Relaxed surfaces of TlZnB5O10 (P21/c)

Miller indices refer to the conventional cell with roughly a = 8.5 Å, b = 7.7 Å, c = 12.3 Å, beta = 129.9°. A slab's termination, or an adsorbate's site, needn't be the most stable one. Unless it was free, the lattice is the bulk crystal's, which may come from another functional.

A (11-1) slab with H added as an adsorbate (B40HO80Tl8Zn8, net moment 1 μB), relaxed in r2SCAN with the first 39 atoms held:
137
Lattice="9.3303 0 0 -0.5327 11.5192 0 0 0 26.3035" pbc="T T F"
O 7.275 7.029 5.964
O 3.646 10.17 6.123
Tl 2.11 8.834 6.433
Zn 5.546 7.136 6.637
O -0.133 8.472 6.63
O 5.86 0.124 6.906
O 0.736 10.597 6.904
B 8.082 7.297 7.022
O -0.074 3.989 7.1
O 3.672 7.285 7.118
O 5.684 9.243 7.087
B -0.342 9.76 7.072
B 4.641 10.24 7.133
O 0.082 1.576 7.161
B 0.54 2.817 7.443
Zn 7.812 0.587 7.487
B 5.351 1.233 7.504
O 7.829 10.201 7.644
B 0.295 5.166 7.726
O 8.886 6.275 7.67
O 6.235 2.224 7.822
O 5.704 5.444 7.914
O 3.568 4.345 7.988
O 4.092 1.31 8.091
B 6.718 9.213 8.083
O 1.723 2.825 8.168
O 7.367 7.93 8.206
Tl 1.735 0.492 8.436
B 3.384 7.54 8.433
O 4.087 10.311 8.539
B 4.656 4.863 8.586
O 1.392 5.157 8.577
O 2.128 8.092 8.647
B 2.366 4.034 8.709
B 6.589 2.209 9.242
O 7.541 1.117 9.415
O 6.209 9.648 9.385
B 4.181 1.437 9.48
O 4.223 7.352 9.475
Tl 6.853 6.079 9.592
B 4.946 10.139 9.577
O 7.092 3.463 9.683
O 1.22 9.978 9.821
B 1.666 8.6 9.929
O 4.792 4.864 9.978
O 3.059 1.042 10.136
O 5.336 1.848 10.072
O 0.339 0.295 10.226
O 2.62 3.881 10.173
B 8.306 3.626 10.283
O 0.486 7.718 10.315
B 8.525 1.168 10.491
Zn 1.063 5.779 10.549
O 9.099 2.556 10.557
O 8.629 4.933 10.566
B 8.623 8.244 10.704
O 8.43 9.599 10.826
B 0.242 10.522 10.763
B 3.655 4.717 10.853
B 3.674 7.341 10.854
O 4.672 10.481 10.906
O 2.681 8.432 10.965
O 2.965 6.04 11.113
O 7.55 7.479 11.084
O 4.823 7.504 11.728
O 7.827 0.806 11.752
Tl 2.355 2.283 11.834
Zn 2.907 10.265 11.825
Tl 6.378 9.299 11.935
Zn 5.847 1.248 11.969
O 3.983 4.027 12.107
O 0.909 10.648 12.073
O 3.985 0.984 12.72
O 1.206 3.99 12.726
O 5.857 5.454 12.697
O 6.095 3.035 12.887
B 5.195 6.797 12.937
O 0.32 1.865 12.978
B 5.145 4.168 12.992
B 8.523 0.901 13.079
B 0.128 3.216 13.101
O 0.18 6.533 13.079
Zn 7.748 5.719 13.184
O -0.365 8.897 13.227
B 0.183 10.295 13.328
B 0.454 7.842 13.416
O 8.289 3.757 13.522
O 6.218 7.628 13.6
O 8.403 11.164 13.62
O 3.404 9.646 13.726
O 5.661 10.496 13.679
O 4.048 6.66 13.812
B 7.115 2.865 13.932
O 7.551 1.476 14.016
Tl 2.031 5.529 14.046
O 1.678 7.991 14.008
B 3.753 1.277 14.058
B 4.568 10.032 14.331
O 2.593 1.926 14.361
O 4.661 4.185 14.404
O 1.189 10.313 14.396
B 2.157 9.227 14.534
O 4.622 0.927 15.017
B 6.495 7.499 15.05
O 6.711 3.302 15.23
O 7.545 6.412 15.17
B 4.211 6.65 15.195
B 5.523 3.928 15.434
O 7.028 8.738 15.573
B 2.222 2.325 15.713
O 1.767 3.73 15.701
O 4.639 10.031 15.735
Tl 6.702 11.356 15.651
O 3.127 6.13 15.849
O 5.326 7.093 15.786
O 2.496 9.12 15.942
O 0.224 5.493 16.014
B 8.661 6.521 15.964
O 1.041 1.484 16.156
Zn 0.838 11.047 16.193
B 8.19 8.857 16.268
B 3.347 10.125 16.265
B 4.243 1.054 16.454
O 3.33 2.174 16.642
O 8.944 7.73 16.577
O 8.527 10.131 16.62
O 5.23 4.242 16.741
B 0.793 4.334 16.662
B -0.083 2.033 16.756
O 2.849 11.279 16.779
Zn 3.378 4.446 16.92
O 8.194 1.24 17.077
O 9.168 3.354 17.079
O 5.453 0.939 17.187
Tl 6.554 2.694 17.879
O 1.654 4.753 17.852
H 1.542 5.695 18.021

A (11-1) slab with H added as an adsorbate (B40HO80Tl8Zn8, net moment 1 μB), relaxed in r2SCAN with the first 39 atoms held:
137
Lattice="9.3303 0 0 -0.5327 11.5192 0 0 0 26.3035" pbc="T T F"
O 7.275 7.029 5.964
O 3.646 10.17 6.123
Tl 2.11 8.834 6.433
Zn 5.546 7.136 6.637
O -0.133 8.472 6.63
O 5.86 0.124 6.906
O 0.736 10.597 6.904
B 8.082 7.297 7.022
O -0.074 3.989 7.1
O 3.672 7.285 7.118
O 5.684 9.243 7.087
B -0.342 9.76 7.072
B 4.641 10.24 7.133
O 0.082 1.576 7.161
B 0.54 2.817 7.443
Zn 7.812 0.587 7.487
B 5.351 1.233 7.504
O 7.829 10.201 7.644
B 0.295 5.166 7.726
O 8.886 6.275 7.67
O 6.235 2.224 7.822
O 5.704 5.444 7.914
O 3.568 4.345 7.988
O 4.092 1.31 8.091
B 6.718 9.213 8.083
O 1.723 2.825 8.168
O 7.367 7.93 8.206
Tl 1.735 0.492 8.436
B 3.384 7.54 8.433
O 4.087 10.311 8.539
B 4.656 4.863 8.586
O 1.392 5.157 8.577
O 2.128 8.092 8.647
B 2.366 4.034 8.709
B 6.589 2.209 9.242
O 7.541 1.117 9.415
O 6.209 9.648 9.385
B 4.181 1.437 9.48
O 4.223 7.352 9.475
Tl 6.863 6.069 9.59
B 4.943 10.135 9.576
O 7.085 3.464 9.682
O 1.21 9.967 9.817
B 1.655 8.589 9.928
O 4.795 4.87 9.973
O 5.339 1.844 10.071
O 0.34 0.287 10.213
O 3.072 1.04 10.159
O 2.623 3.877 10.165
B 8.313 3.629 10.252
O 0.48 7.705 10.323
B 8.541 1.187 10.465
O 9.12 2.567 10.494
O 8.631 4.939 10.533
Zn 1.074 5.75 10.552
B 8.625 8.238 10.726
B 3.653 4.714 10.838
B 0.246 10.522 10.76
B 3.665 7.336 10.855
O 8.439 9.594 10.858
O 4.663 10.462 10.909
O 2.668 8.423 10.964
O 2.967 6.038 11.106
O 7.547 7.477 11.106
O 7.848 0.856 11.73
O 4.791 7.52 11.759
Zn 2.913 10.222 11.83
Tl 2.433 2.285 11.898
Tl 6.345 9.271 11.91
Zn 5.878 1.34 12
O 3.992 4.021 12.078
O 0.937 10.665 12.067
O 1.229 4.074 12.656
O 5.818 5.497 12.737
O 6.135 3.12 12.846
O 4.1 1.074 12.886
O 0.342 1.957 12.914
B 8.545 1.014 13.028
B 0.152 3.311 13.049
B 5.127 4.186 12.996
B 5.151 6.816 12.983
O 0.136 6.598 13.21
Zn 7.7 5.771 13.265
O -0.361 8.97 13.291
B 0.228 10.346 13.333
O 8.321 3.845 13.491
B 0.448 7.906 13.503
O 8.45 11.256 13.588
O 6.166 7.665 13.653
O 3.441 9.696 13.747
O 5.701 10.513 13.691
B 7.133 2.961 13.916
O 4.001 6.664 13.85
O 7.583 1.569 13.966
Tl 1.976 5.526 14.085
O 1.689 8.06 14.057
B 3.79 1.384 14.209
O 2.519 1.867 14.396
O 4.596 4.13 14.369
B 4.59 10.111 14.364
O 1.223 10.391 14.401
B 2.182 9.299 14.557
B 6.422 7.527 15.109
O 6.716 3.427 15.184
O 7.437 6.419 15.246
B 4.14 6.66 15.237
O 4.619 1.19 15.258
B 5.47 3.921 15.426
Tl 7.018 11.204 15.394
O 1.464 3.662 15.56
O 7.02 8.753 15.639
B 1.977 2.303 15.675
O 5.229 7.17 15.833
O 4.642 10.23 15.756
O 3.054 6.097 15.87
O 2.531 9.228 15.966
O 0.802 1.403 16.063
O 0.049 5.419 16.124
B 8.538 6.474 16.071
B 3.356 10.258 16.293
Zn 0.887 11.033 16.267
B 8.193 8.808 16.356
B 4.051 1.267 16.626
B 0.616 4.21 16.646
B 8.99 1.92 16.69
O 2.994 2.248 16.717
O 5.113 4.223 16.703
O 8.861 7.657 16.701
O 8.618 10.061 16.654
O 7.88 1.165 16.909
Zn 3.263 4.374 16.943
O 2.805 11.373 16.85
O 9.014 3.221 17.127
H 5.916 1.105 17.308
O 5.056 1.413 17.62
O 1.504 4.591 17.787
Tl 6.603 3.43 18.446
